Relaxed point defects in Cd2SiP4O14 (C2/c)

Each is one defect in a periodic cell, named by the atoms that it adds and removes. Nearby atoms may have rearranged, and its site needn't be the most stable one. Unless it was free, the lattice is the bulk crystal's, which may come from another functional.

Se in place of one Cd atom (Cd11O84P24SeSi6, charge +2), loosely relaxed in r2SCAN:
126
Lattice="8.6604 -7.7571 -0.0066 8.6604 7.7571 -0.0066 -2.8938 0 12.2062" pbc="T T T"
O 10.21 -3.751 0.185
O 1.464 -1.022 0.159
O 10.142 1.462 0.164
O 5.032 -2.614 0.613
O 13.762 -0.04 0.58
O 4.962 2.264 0.694
P 6.098 -1.671 1.046
P 14.845 0.909 1.019
P 6.067 3.312 1.1
O 10.611 -0.724 1.382
O 10.726 4.603 1.407
Se 3.937 0.787 1.545
O 2.115 1.9 1.497
O 14.441 2.238 1.538
P 10.392 -4.382 1.618
P 1.703 -1.738 1.569
Cd 12.551 -1.708 1.607
O 5.587 -0.314 1.588
P 10.326 0.719 1.566
Cd 12.521 3.319 1.6
O 5.581 4.601 1.602
O 8.925 -4.235 2.149
O 7.053 -2.269 2.103
O 15.76 0.202 2.051
O 8.878 0.871 2.141
O 7.024 2.66 2.099
O 8.957 6.143 2.184
O 2.731 -0.856 2.323
O 11.359 -3.569 2.428
O 11.312 1.523 2.392
Si 7.946 -3.269 3.036
Si 7.942 1.769 3.083
Si 7.956 7.067 3.066
O 4.551 1.457 3.477
O 4.532 -3.624 3.68
O 13.243 -1.037 3.725
O 6.985 -4.208 3.918
O 6.962 0.8 3.929
O 8.804 -2.329 4.002
O 0.163 0.281 3.99
O 7.024 6.1 3.952
O 8.733 2.73 4.072
P 5.497 0.657 4.428
P 5.543 -4.405 4.501
Cd 3.276 -1.878 4.55
O 10.102 -0.287 4.534
Cd 12.029 0.811 4.532
O 1.571 2.238 4.478
Cd 3.374 3.49 4.53
O 10.047 4.78 4.506
P 5.584 5.927 4.547
O 5.165 -0.767 4.6
O 13.941 1.903 4.662
O 5.31 4.475 4.716
P 1.112 0.939 5.025
P 9.714 -1.622 5.051
P 9.67 3.461 5.081
O 10.817 -2.553 5.478
O 2.159 -0.047 5.473
O 10.782 2.55 5.518
O 5.547 1.479 5.767
O 5.702 -3.673 5.91
O 14.429 -1.11 5.951
O 0.085 1.168 6.224
O 8.707 -1.465 6.284
O 8.665 3.661 6.311
O 3.62 -2.545 6.739
O 3.565 2.658 6.699
O 12.368 0.065 6.755
P 4.645 1.692 7.092
P 4.71 -3.498 7.159
P 13.43 -0.906 7.192
O 9.2 -4.445 7.499
O 0.479 -1.9 7.5
O 9.145 0.715 7.515
P 8.88 -5.882 7.633
O 4.304 -4.824 7.679
Cd 11.073 -3.308 7.667
O 12.999 -2.224 7.72
Cd 2.388 -0.824 7.697
P 8.87 -0.73 7.698
O 4.261 0.383 7.668
Cd 11.07 1.772 7.717
P 8.851 4.419 7.707
O 5.675 2.386 8.025
O 7.416 -6.026 8.161
O 5.644 -2.811 8.194
O 7.432 -0.917 8.278
O 14.386 -0.264 8.251
O 7.425 4.273 8.339
O 9.879 -1.518 8.512
O 1.166 1.02 8.468
O 9.861 3.63 8.517
Si 6.522 -6.944 9.134
Si 6.468 3.237 9.131
Si 6.495 -1.874 9.175
O 3.084 -1.541 9.82
O 11.789 1.038 9.799
O 3.047 3.643 9.751
O 5.554 -6.025 10.03
O 5.53 -0.94 10.085
O 7.323 2.241 10.052
O 5.494 4.066 10.128
O 7.36 -2.802 10.159
O -1.163 0.059 10.199
Cd 1.928 1.807 10.424
P 4.112 -5.905 10.62
O 8.714 -4.831 10.615
Cd 1.891 -3.424 10.581
O 0.176 -1.983 10.65
Cd 10.632 -0.834 10.588
P 4.081 -0.726 10.606
P 4.051 4.329 10.648
O 8.742 0.328 10.675
O 3.801 -4.47 10.831
O 3.793 0.724 10.76
O 3.851 5.765 10.938
P 8.265 1.648 11.139
P 8.318 -3.505 11.153
P -0.37 -0.751 11.222
O 9.403 -2.576 11.612
O 9.282 2.677 11.57
O 0.703 0.204 11.857
O 12.974 1.095 12.008
O 4.065 3.455 12.014
O 4.209 -1.378 12.077

Se in place of one Cd atom (Cd11O84P24SeSi6), loosely relaxed in r2SCAN:
126
Lattice="8.6604 -7.7571 -0.0066 8.6604 7.7571 -0.0066 -2.8938 0 12.2062" pbc="T T T"
O 1.643 -0.993 0.08
O 10.159 -3.722 0.181
O 10.168 1.481 0.193
O 5.015 -2.626 0.581
O 13.714 -0.036 0.593
O 4.971 2.385 0.642
P 14.792 0.921 1.025
P 6.046 -1.647 1.056
P 6.066 3.336 1.108
O 10.629 -0.696 1.42
O 10.73 4.641 1.425
P 1.733 -1.683 1.487
O 1.919 1.874 1.452
P 10.315 -4.41 1.607
Cd 12.535 -1.788 1.594
O 5.528 -0.352 1.633
P 10.338 0.746 1.6
Se 3.727 0.771 1.564
O 14.404 2.247 1.56
Cd 12.524 3.388 1.625
O 5.655 4.651 1.643
O 8.851 -4.218 2.13
O 7.004 -2.289 2.106
O 15.725 0.235 2.055
O 6.992 2.618 2.112
O 8.955 6.239 2.053
O 8.904 0.911 2.187
O 2.697 -0.809 2.344
O 11.309 -3.625 2.418
O 11.331 1.563 2.404
Si 7.909 -3.253 3.035
Si 7.976 7.099 3.017
Si 7.976 1.85 3.121
O 13.281 -0.973 3.623
O 4.547 -3.536 3.699
O 6.974 -4.194 3.95
O 8.842 2.954 3.904
O 7.055 6.138 3.931
O 8.804 -2.342 3.993
O 0.17 0.298 3.973
O 4.866 1.809 4.011
O 7.192 0.916 4.178
P 5.527 -4.353 4.52
P 14.25 -1.764 4.478
Cd 3.422 -1.654 4.536
O 10.148 -0.351 4.519
Cd 12.017 0.832 4.467
O 1.517 2.279 4.545
Cd 3.432 3.4 4.529
O 10.193 4.92 4.512
P 5.713 0.832 4.728
O 13.894 1.962 4.675
O 5.298 4.565 4.711
O 5.324 -0.607 4.768
P 9.739 -1.674 5.044
P 9.75 3.591 5.003
P 1.072 0.961 5.052
O 10.811 -2.635 5.479
O 2.114 -0.016 5.522
O 10.793 2.605 5.451
O 5.696 -3.639 5.936
O 14.374 -1 5.875
O 0.013 1.164 6.237
O 5.905 1.38 6.227
O 8.699 3.768 6.201
O 8.723 -1.494 6.271
O 12.19 0.023 6.616
O 3.595 -2.524 6.728
O 3.721 2.595 6.75
P 13.318 -0.862 7.076
P 4.676 -3.474 7.164
P 4.73 1.614 7.289
O 9.134 -4.431 7.49
O 9.16 0.669 7.524
P 8.87 -5.882 7.65
O 12.97 -2.192 7.632
O 0.404 -1.896 7.597
O 4.271 -4.81 7.663
Cd 11.111 -3.429 7.687
Cd 2.339 -0.828 7.745
P 8.882 -0.778 7.689
O 4.239 0.29 7.747
Cd 11.05 1.779 7.664
P 8.805 4.399 7.664
O 14.175 -0.072 8.086
O 5.602 -2.806 8.215
O 7.345 4.142 8.171
O 7.448 -6.092 8.263
O 7.436 -0.956 8.26
O 1.243 1.087 8.423
O 5.527 2.273 8.443
O 9.878 -1.58 8.503
O 9.81 3.588 8.458
Si 6.458 -7.043 9.107
Si 6.489 -1.884 9.178
Si 6.472 3.29 9.237
O 3.159 -1.645 9.797
O 11.793 0.999 9.757
O 3.082 3.595 9.81
O -1.448 -0.42 9.963
O 5.567 -6.102 10.075
O 7.359 -2.838 10.128
O 5.564 -0.964 10.133
O 7.422 2.398 10.163
O 5.528 4.219 10.169
O 8.673 -4.863 10.642
Cd 1.843 -3.413 10.567
P 4.086 -0.769 10.608
Cd 10.578 -0.832 10.58
Cd 1.849 1.69 10.589
P 12.757 1.821 10.589
O 8.41 5.207 10.57
O 8.69 0.33 10.65
O 3.791 0.677 10.715
P 4.054 4.348 10.69
O 3.782 -4.497 10.761
O 12.432 -1.973 10.929
P -0.405 -1.103 10.898
O 0.844 -0.316 10.951
P 8.284 -3.531 11.161
P 8.312 1.659 11.186
O 9.367 -2.588 11.606
O 9.415 2.572 11.65
O 12.91 1.1 12.006
O 4.188 -1.384 12.09
O 4.162 3.537 12.071

Se in place of one Cd atom (Cd11O84P24SeSi6, charge -2), loosely relaxed in r2SCAN:
126
Lattice="8.6604 -7.7571 -0.0066 8.6604 7.7571 -0.0066 -2.8938 0 12.2062" pbc="T T T"
O 10.118 1.533 0.118
O 10.2 -3.703 0.168
O 1.592 -1.025 0.169
O 5.072 -2.707 0.521
O 13.609 0.086 0.605
P 6.194 -1.847 1.019
P 14.709 1.007 1.049
O 5.151 3.354 1.033
P 6.421 4.152 1.208
O 10.477 4.508 1.31
O 10.496 -0.619 1.406
Se 5.515 1.335 1.389
O 2.201 1.891 1.366
O 14.308 2.343 1.549
O 6.118 5.572 1.494
P 10.439 -4.494 1.578
P 1.668 -1.784 1.576
Cd 12.457 -1.725 1.603
P 10.18 0.825 1.556
Cd 12.376 3.469 1.606
O 5.843 -0.648 1.823
O 7.181 -2.671 1.887
O 8.704 1.034 1.999
O 15.655 0.37 2.106
O 8.851 6.241 2.064
O 8.969 -4.445 2.162
O 7.349 3.511 2.277
O 11.284 -3.537 2.422
O 11.165 1.621 2.393
O 2.668 -1.124 2.453
Si 7.675 1.983 2.88
Si 7.988 -3.491 3.002
Si 7.89 7.126 2.997
O 4.58 -3.603 3.653
O 13.174 -0.989 3.664
O 6.988 -4.373 3.914
O 8.768 -2.507 4.003
O 0.087 0.292 4.007
O 6.895 1.078 4.016
O 8.806 2.607 3.981
O 6.979 6.206 3.971
O 4.362 1.409 4.14
O 10.115 -0.492 4.445
Cd 11.902 0.8 4.433
O 10.17 4.698 4.396
P 5.525 -4.467 4.455
P 14.181 -1.801 4.453
Cd 3.406 -1.683 4.451
Cd 3.358 3.319 4.452
O 5.263 4.498 4.531
O 13.836 1.858 4.61
P 5.546 0.725 4.719
O 1.425 2.25 4.671
O 5.42 -0.752 4.897
P 9.698 3.397 4.931
P 9.719 -1.8 5.014
P 1.007 0.897 5.096
O 10.8 -2.728 5.493
O 2.044 -0.107 5.52
O 10.78 2.484 5.482
O 5.709 -3.769 5.879
O 14.295 -1.149 5.901
O 8.716 -1.573 6.247
O 5.836 1.437 6.15
O 8.69 3.671 6.172
O -0.015 1.053 6.335
O 3.631 -2.58 6.668
O 12.185 -0.013 6.65
O 3.676 2.623 6.776
P 4.69 -3.555 7.095
P 13.281 -0.93 7.114
P 4.708 1.636 7.254
O 9.12 -4.513 7.535
O 0.458 -1.941 7.482
O 9.143 0.61 7.475
O 4.263 -4.874 7.623
P 8.884 -0.838 7.649
P 8.83 4.364 7.585
O 12.902 -2.243 7.685
Cd 2.358 -0.832 7.713
O 4.243 0.298 7.689
Cd 11.022 1.749 7.655
P 0.209 1.792 7.741
Cd 11.066 -3.51 7.766
O 5.655 -2.917 8.137
O 14.209 -0.169 8.1
O 7.362 4.175 8.104
O 7.444 -1.027 8.224
O 7.432 -6.129 8.34
O 5.537 2.289 8.398
O 9.803 3.562 8.432
O 9.884 -1.609 8.486
O 1.233 1.025 8.531
Si 6.528 -2.007 9.116
Si 6.445 -7.11 9.154
Si 6.481 3.333 9.158
O 3.148 -1.702 9.725
O 11.727 1.046 9.765
O 3.145 3.641 9.938
O 5.581 4.353 10.022
O 5.518 -6.162 10.081
O 7.419 -2.953 10.053
O 5.588 -1.107 10.055
O -1.42 -0.403 10.057
O 7.418 2.462 10.11
Cd 1.824 -3.42 10.543
P 4.117 -0.85 10.517
O 3.887 0.607 10.531
Cd 10.536 -0.769 10.592
O 8.641 0.369 10.587
P 12.723 1.837 10.59
P 4.148 4.542 10.616
O 8.465 5.275 10.615
O 8.892 -4.792 10.711
O 3.804 -4.465 10.712
O 12.494 -1.764 10.655
Cd 1.968 1.654 10.945
P -0.405 -1.067 11.06
P 8.277 1.696 11.145
P 8.342 -3.504 11.185
O 0.817 -0.252 11.214
O 9.32 -2.436 11.614
O 9.396 2.582 11.617
O 4.222 -1.458 11.99
O 12.834 1.156 12.025
O 4.416 3.997 12.096

Se in place of one Cd atom (Cd11O84P24SeSi6, charge -1, atomic moments summing to 0.7 μB), loosely relaxed in r2SCAN:
126
Lattice="8.6604 -7.7571 -0.0066 8.6604 7.7571 -0.0066 -2.8938 0 12.2062" pbc="T T T"
O 10.215 1.548 0.13
O 1.511 -1.129 0.222
O 5.03 2.721 0.542
O 5.032 -2.551 0.621
O 13.743 -0.04 0.574
P 6.082 -1.556 1.074
P 14.805 0.911 1.054
P 6.158 3.536 1.073
O 10.563 -5.625 1.229
O 10.65 -0.631 1.327
O 10.504 4.372 1.331
P 10.16 -4.172 1.433
O 5.729 -0.219 1.541
P 10.358 0.804 1.533
Cd 12.555 -1.75 1.56
O 14.375 2.22 1.597
Cd 12.508 3.466 1.58
O 5.82 4.873 1.636
P 10.289 5.825 1.593
O 8.706 -4.17 1.978
O 15.729 0.211 2.092
O 8.904 0.978 2.072
O 6.975 2.733 2.138
O 8.818 6.028 2.128
O 6.962 -2.269 2.168
O 11.043 -3.317 2.286
Se 3.426 1.581 2.35
O 11.334 1.587 2.386
O 2.606 -1.239 2.484
Si 7.837 -3.277 3.027
Si 7.951 1.841 3.045
Si 7.921 6.992 3.052
O 4.509 -3.659 3.712
O 13.207 -1.016 3.667
O 6.949 -4.28 3.926
O 4.798 1.418 3.928
O 8.787 -2.463 4.022
O 0.139 0.156 4.041
O 7.208 0.787 4.037
O 8.796 2.839 3.979
O 6.966 6.083 3.985
O 10.155 -0.447 4.443
Cd 3.292 3.361 4.383
P 5.514 -4.452 4.516
P 14.165 -1.838 4.504
Cd 3.412 -1.723 4.473
Cd 11.982 0.802 4.464
O 9.976 -5.496 4.617
O 10.157 4.822 4.552
P 5.793 0.574 4.667
O 13.902 1.862 4.708
O 5.187 4.484 4.679
O 5.49 -0.867 4.84
P 9.736 -1.746 5.018
P 9.729 3.496 5.038
P 1.022 0.886 5.093
O 10.809 -2.694 5.485
O 2.171 -0.002 5.497
O 10.785 2.515 5.477
O 5.698 -3.714 5.921
O 14.315 -1.117 5.922
O 5.957 1.317 6.078
O 8.729 -1.505 6.24
O 8.71 3.675 6.265
O 0.027 0.983 6.352
O 3.79 2.584 6.622
O 3.591 -2.551 6.659
O 12.213 0.026 6.679
P 4.68 -3.475 7.13
P 13.306 -0.899 7.142
P 4.809 1.62 7.167
O 9.193 -4.555 7.496
O 0.515 -1.896 7.495
O 9.213 0.674 7.455
P 8.899 -0.762 7.642
O 4.281 -4.782 7.707
Cd 11.119 -3.508 7.693
O 12.912 -2.208 7.717
Cd 2.429 -0.809 7.719
O 4.329 0.318 7.694
P 0.24 1.764 7.736
Cd 11.076 1.798 7.71
P 8.874 4.421 7.668
O 5.596 -2.729 8.131
O 14.231 -0.15 8.137
O 7.428 -0.865 8.176
O 7.411 4.269 8.204
O 7.469 -6.142 8.332
O 5.653 2.328 8.264
O 9.858 -1.585 8.474
O 9.854 3.623 8.504
O 1.255 1 8.553
Si 6.5 -1.822 9.087
Si 6.469 -7.082 9.182
Si 6.52 3.327 9.167
O 3.166 -1.573 9.793
O 11.79 1.027 9.798
O 3.135 3.577 9.848
O 7.452 -2.802 9.92
O 5.557 -6.093 10.08
O 5.601 -0.958 10.105
O -1.446 -0.372 10.132
O 7.463 2.435 10.096
O 5.568 4.248 10.081
Cd 10.591 -0.824 10.549
P 4.105 -5.916 10.632
O 8.683 -4.806 10.631
Cd 1.91 -3.332 10.623
P 4.134 -0.765 10.641
O 8.727 0.377 10.59
O 8.576 5.388 10.646
P 4.12 4.392 10.658
O 3.808 -4.474 10.792
O 12.475 -1.921 10.823
O 3.859 0.685 10.768
Cd 1.873 1.686 10.777
P 8.273 -3.454 11.058
P 8.356 1.707 11.13
P -0.425 -1.003 11.15
O 0.685 -0.069 11.433
O 9.323 -2.504 11.562
O 9.466 2.61 11.591
O 12.932 1.127 12.045
O 4.258 -1.479 12.054
O 4.336 3.701 12.089
O 7.12 -3.551 12.195

Se in place of one Cd atom (Cd11O84P24SeSi6, charge +1, atomic moments summing to 0.8 μB), loosely relaxed in r2SCAN:
126
Lattice="8.6604 -7.7571 -0.0066 8.6604 7.7571 -0.0066 -2.8938 0 12.2062" pbc="T T T"
O 10.156 1.444 0.143
O 10.224 -3.75 0.179
O 1.442 -1.138 0.229
O 5.119 2.723 0.475
O 5.008 -2.637 0.625
O 13.752 -0.026 0.591
P 14.823 0.927 1.05
P 6.216 3.601 1.011
P 6.07 -1.685 1.058
O 10.464 4.345 1.315
O 10.601 -0.727 1.393
O 2.081 1.885 1.492
P 10.392 -4.398 1.608
Cd 12.561 -1.733 1.607
O 5.56 -0.34 1.589
P 10.311 0.719 1.557
Se 3.87 0.755 1.556
O 14.391 2.252 1.557
Cd 12.449 3.349 1.603
O 5.825 4.91 1.589
P 10.223 5.778 1.601
O 7.081 2.823 2.048
O 8.924 -4.229 2.134
O 7.031 -2.295 2.109
O 15.737 0.241 2.106
O 8.853 0.898 2.099
O 8.782 6.006 2.141
O 11.363 -3.588 2.424
O 11.293 1.514 2.394
O 2.589 -1.272 2.453
Si 7.937 -3.286 3.031
Si 7.92 1.851 3.005
Si 7.913 7.014 3.065
O 4.485 1.47 3.518
O 4.54 -3.651 3.677
O 13.199 -1.045 3.746
O 6.924 0.891 3.846
O 6.99 -4.244 3.912
O 8.788 -2.349 4.007
O 0.191 0.158 4.009
O 6.978 6.103 4.004
O 8.765 2.704 4.055
P 5.49 0.703 4.412
P 5.548 -4.431 4.497
Cd 3.308 -1.86 4.535
O 10.118 -0.336 4.54
Cd 12.022 0.799 4.521
O 1.495 2.202 4.486
Cd 3.332 3.428 4.532
O 10.078 4.753 4.488
O 5.213 -0.73 4.619
P 5.538 5.919 4.571
O 13.942 1.88 4.678
O 5.254 4.469 4.732
P 1.101 0.882 5.039
P 9.704 -1.659 5.062
P 9.704 3.435 5.053
O 10.781 -2.611 5.507
O 2.198 -0.044 5.493
O 10.812 2.521 5.498
O 5.588 1.513 5.771
O 5.715 -3.685 5.903
O 14.386 -1.117 5.976
O 8.685 -1.473 6.284
O 0.093 1.079 6.268
O 8.712 3.637 6.293
O 3.63 -2.552 6.721
O 3.562 2.625 6.71
O 12.333 0.064 6.771
P 4.719 -3.502 7.146
P 4.68 1.695 7.091
P 13.385 -0.918 7.209
O 9.173 -4.498 7.495
O 0.547 -1.906 7.455
O 9.162 0.701 7.512
O 4.319 -4.825 7.676
Cd 11.047 -3.369 7.714
O 12.944 -2.241 7.706
Cd 2.436 -0.802 7.706
P 8.865 -0.739 7.696
O 4.332 0.371 7.659
P 0.235 1.814 7.678
Cd 11.084 1.771 7.719
P 8.915 4.416 7.669
O 5.679 2.421 8.034
O 7.443 -6.125 8.219
O 5.65 -2.802 8.178
O 7.421 -0.901 8.276
O 14.335 -0.286 8.278
O 7.489 4.276 8.28
O 9.857 -1.545 8.511
O 1.22 1.024 8.524
O 9.913 3.632 8.501
Si 6.508 3.292 9.097
Si 6.507 -7.009 9.185
Si 6.485 -1.864 9.17
O 3.081 -1.543 9.82
O 11.774 1.08 9.827
O 3.153 3.69 9.81
O 5.594 4.26 10.006
O 5.553 -6.043 10.053
O 5.522 -0.95 10.098
O 7.307 2.296 10.067
O 7.346 -2.789 10.156
O -1.243 -0.042 10.27
Cd 1.967 1.882 10.547
P 4.116 -5.887 10.647
O 8.716 -4.801 10.576
Cd 1.904 -3.426 10.587
Cd 10.611 -0.801 10.587
P 4.072 -0.733 10.621
O 8.727 0.353 10.614
P 4.172 4.488 10.598
O 0.151 -2.046 10.688
O 12.564 -1.819 10.747
O 3.835 -4.444 10.848
O 3.803 0.716 10.777
P 8.318 -3.489 11.14
P 8.263 1.664 11.121
P -0.413 -0.832 11.294
O 9.384 -2.535 11.596
O 9.298 2.668 11.562
O 0.644 0.157 11.89
O 12.962 1.124 12.045
O 4.375 3.803 12.029
O 4.185 -1.405 12.08

Se in place of one Cd atom (Cd11O84P24SeSi6, charge +2), loosely relaxed in HSE06:
126
Lattice="8.6604 -7.7571 -0.0066 8.6604 7.7571 -0.0066 -2.8938 0 12.2062" pbc="T T T"
O 10.189 -3.692 0.165
O 1.486 -1.029 0.195
O 10.14 1.444 0.173
O 5.038 -2.615 0.606
O 13.789 -0.095 0.593
O 5.018 2.122 0.697
P 6.104 -1.683 1.02
P 14.836 0.894 1.016
P 6.073 3.251 1.101
O 10.593 -0.722 1.404
O 10.644 4.544 1.402
O 5.548 -0.311 1.549
Se 4.019 0.758 1.506
O 2.075 1.96 1.457
O 14.388 2.215 1.504
P 10.35 -4.357 1.592
P 1.694 -1.783 1.598
Cd 12.528 -1.715 1.612
P 10.33 0.72 1.575
Cd 12.486 3.322 1.604
O 5.477 4.488 1.58
O 8.88 -4.17 2.113
O 7.034 -2.208 2.114
O 15.774 0.235 2.054
O 7.032 2.628 2.098
O 8.899 0.897 2.17
O 8.953 6.159 2.204
O 2.759 -0.973 2.332
O 11.298 -3.532 2.419
O 11.328 1.509 2.386
Si 7.935 -3.228 3.032
Si 7.967 1.789 3.114
Si 7.945 7.081 3.069
O 4.638 1.477 3.46
O 4.526 -3.611 3.672
O 13.233 -1.027 3.728
O 6.968 -4.177 3.89
O 6.997 6.094 3.916
O 8.767 -2.281 4.006
O 0.113 0.28 4.034
O 7.013 0.816 3.974
O 8.722 2.812 4.059
P 5.535 0.703 4.447
P 5.54 -4.389 4.483
Cd 3.301 -1.831 4.53
O 10.138 -0.299 4.545
Cd 12.045 0.821 4.538
O 1.559 2.227 4.466
Cd 3.345 3.493 4.483
O 10.084 4.799 4.547
P 5.573 5.932 4.539
O 5.191 -0.713 4.636
O 13.943 1.922 4.63
O 5.277 4.489 4.696
P 1.091 0.945 5.031
P 9.699 -1.614 5.056
P 9.672 3.488 5.094
O 10.764 -2.581 5.48
O 2.125 -0.046 5.478
O 10.744 2.533 5.513
O 5.574 1.521 5.788
O 5.703 -3.672 5.892
O 14.443 -1.124 5.943
O 0.085 1.21 6.235
O 8.697 -1.42 6.279
O 8.666 3.695 6.316
O 3.646 -2.523 6.713
O 3.569 2.68 6.664
O 12.424 0.089 6.761
P 4.716 -3.49 7.135
P 4.64 1.72 7.083
P 13.466 -0.9 7.19
O 9.141 0.727 7.546
P 8.889 -5.879 7.649
O 4.287 -4.805 7.649
O 9.22 -4.446 7.563
Cd 11.091 -3.293 7.649
O 0.464 -1.899 7.557
O 4.245 0.41 7.634
O 13.011 -2.205 7.72
Cd 2.393 -0.841 7.671
P 8.867 -0.717 7.7
Cd 11.079 1.763 7.712
P 8.851 4.416 7.722
O 5.622 2.418 8.059
O 7.441 -6.037 8.202
O 5.656 -2.82 8.168
O 14.444 -0.289 8.245
O 7.435 -0.92 8.281
O 7.441 4.238 8.367
O 9.882 -1.51 8.49
O 1.179 1.004 8.454
O 9.875 3.626 8.504
Si 6.55 -6.973 9.156
Si 6.504 -1.897 9.157
Si 6.461 3.227 9.153
O 3.087 3.637 9.732
O 3.092 -1.561 9.814
O 11.797 1.008 9.791
O 5.555 -6.076 10.038
O 7.37 -2.844 10.113
O 5.536 -0.981 10.084
O 7.285 2.202 10.065
O -1.13 0.053 10.238
O 5.519 4.073 10.172
Cd 1.945 1.819 10.358
P 4.113 -5.935 10.611
Cd 1.896 -3.457 10.558
Cd 10.625 -0.84 10.581
P 4.088 -0.741 10.578
O 8.757 -4.82 10.679
O 0.208 -1.984 10.704
O 8.755 0.339 10.693
O 3.797 0.705 10.715
P 4.064 4.313 10.657
O 3.802 -4.5 10.795
O 3.834 5.732 10.971
P 8.248 1.645 11.147
P 8.311 -3.49 11.157
P -0.36 -0.764 11.268
O 9.374 -2.534 11.598
O 9.24 2.696 11.565
O 0.732 0.191 11.904
O 12.951 1.088 12.003
O 4.035 3.413 12.01
O 4.2 -1.351 12.07

Se in place of one Cd atom (Cd11O84P24SeSi6, charge +1, atomic moments summing to 0.8 μB), loosely relaxed in HSE06:
126
Lattice="8.6604 -7.7571 -0.0066 8.6604 7.7571 -0.0066 -2.8938 0 12.2062" pbc="T T T"
O 10.227 -3.769 0.184
O 1.451 -1.134 0.249
O 10.155 1.438 0.15
O 5.139 2.691 0.48
O 5.027 -2.645 0.625
O 13.766 -0.037 0.59
P 14.83 0.921 1.04
P 6.221 3.591 1
P 6.08 -1.688 1.052
O 10.477 4.362 1.339
O 10.604 -0.715 1.413
O 2.103 1.887 1.506
O 14.387 2.239 1.543
P 10.392 -4.405 1.613
Cd 12.561 -1.732 1.612
O 5.534 -0.354 1.57
Se 3.872 0.748 1.554
P 10.308 0.727 1.564
Cd 12.453 3.345 1.608
O 5.812 4.891 1.573
P 10.228 5.791 1.619
O 7.098 2.835 2.036
O 8.932 -4.225 2.145
O 7.046 -2.285 2.1
O 15.756 0.245 2.087
O 8.855 0.911 2.106
O 8.792 6.02 2.158
O 11.371 -3.602 2.416
O 11.287 1.522 2.394
O 2.592 -1.247 2.456
Si 7.939 -3.279 3.028
Si 7.921 1.866 3.003
Si 7.91 7.024 3.066
O 4.486 1.468 3.495
O 4.539 -3.65 3.681
O 13.194 -1.029 3.743
O 6.917 0.905 3.829
O 6.981 -4.233 3.895
O 8.769 -2.345 4.02
O 0.167 0.167 4.026
O 6.961 6.116 3.988
O 8.75 2.719 4.062
P 5.488 0.721 4.398
P 5.55 -4.427 4.492
Cd 3.309 -1.854 4.533
O 10.13 -0.355 4.55
Cd 12.018 0.806 4.522
O 1.494 2.192 4.5
Cd 3.325 3.428 4.527
O 10.092 4.742 4.504
P 14.189 -1.826 4.553
O 5.207 -0.709 4.592
O 13.943 1.888 4.663
O 5.235 4.487 4.706
P 1.089 0.879 5.048
P 9.694 -1.666 5.069
P 9.695 3.432 5.06
O 10.755 -2.631 5.508
O 2.18 -0.05 5.494
O 10.788 2.507 5.504
O 5.584 1.515 5.758
O 5.72 -3.691 5.894
O 14.377 -1.119 5.964
O 8.686 -1.466 6.29
O 0.101 1.082 6.283
O 8.715 3.649 6.299
O 3.66 -2.538 6.715
O 3.587 2.648 6.7
O 12.35 0.076 6.77
P 4.733 -3.501 7.136
P 4.691 1.707 7.079
P 13.393 -0.91 7.2
O 9.19 -4.513 7.524
O 0.551 -1.91 7.473
O 9.167 0.686 7.535
O 4.325 0.395 7.648
O 4.312 -4.813 7.66
Cd 11.056 -3.364 7.713
O 12.944 -2.227 7.694
Cd 2.444 -0.805 7.702
P 8.862 -0.749 7.703
P 0.243 1.804 7.692
Cd 11.086 1.768 7.72
P 8.915 4.415 7.675
O 5.697 2.42 8.02
O 7.458 -6.136 8.238
O 5.669 -2.82 8.169
O 7.424 -0.918 8.285
O 14.355 -0.29 8.262
O 7.501 4.267 8.299
O 9.849 -1.556 8.514
O 1.224 1.012 8.533
O 9.917 3.637 8.497
Si 6.508 3.285 9.097
Si 6.508 -7.019 9.186
Si 6.487 -1.883 9.17
O 3.088 -1.551 9.819
O 11.772 1.067 9.823
O 3.146 3.69 9.813
O 5.544 -6.057 10.041
O 5.582 4.247 9.992
O 5.523 -0.969 10.092
O 7.287 2.291 10.081
O 7.33 -2.811 10.164
O -1.255 -0.042 10.289
Cd 1.976 1.889 10.543
P 4.112 -5.9 10.636
O 8.727 -4.791 10.593
Cd 1.897 -3.429 10.583
Cd 10.606 -0.806 10.588
P 4.078 -0.744 10.613
O 8.734 0.373 10.625
P 4.17 4.481 10.592
O 0.161 -2.025 10.707
O 12.557 -1.831 10.731
O 3.819 -4.462 10.823
O 3.798 0.699 10.754
P 8.31 -3.487 11.15
P 8.252 1.672 11.131
P -0.422 -0.825 11.309
O 9.362 -2.526 11.604
O 9.274 2.684 11.566
O 0.621 0.166 11.923
O 12.956 1.126 12.033
O 4.371 3.804 12.02
O 4.181 -1.394 12.075
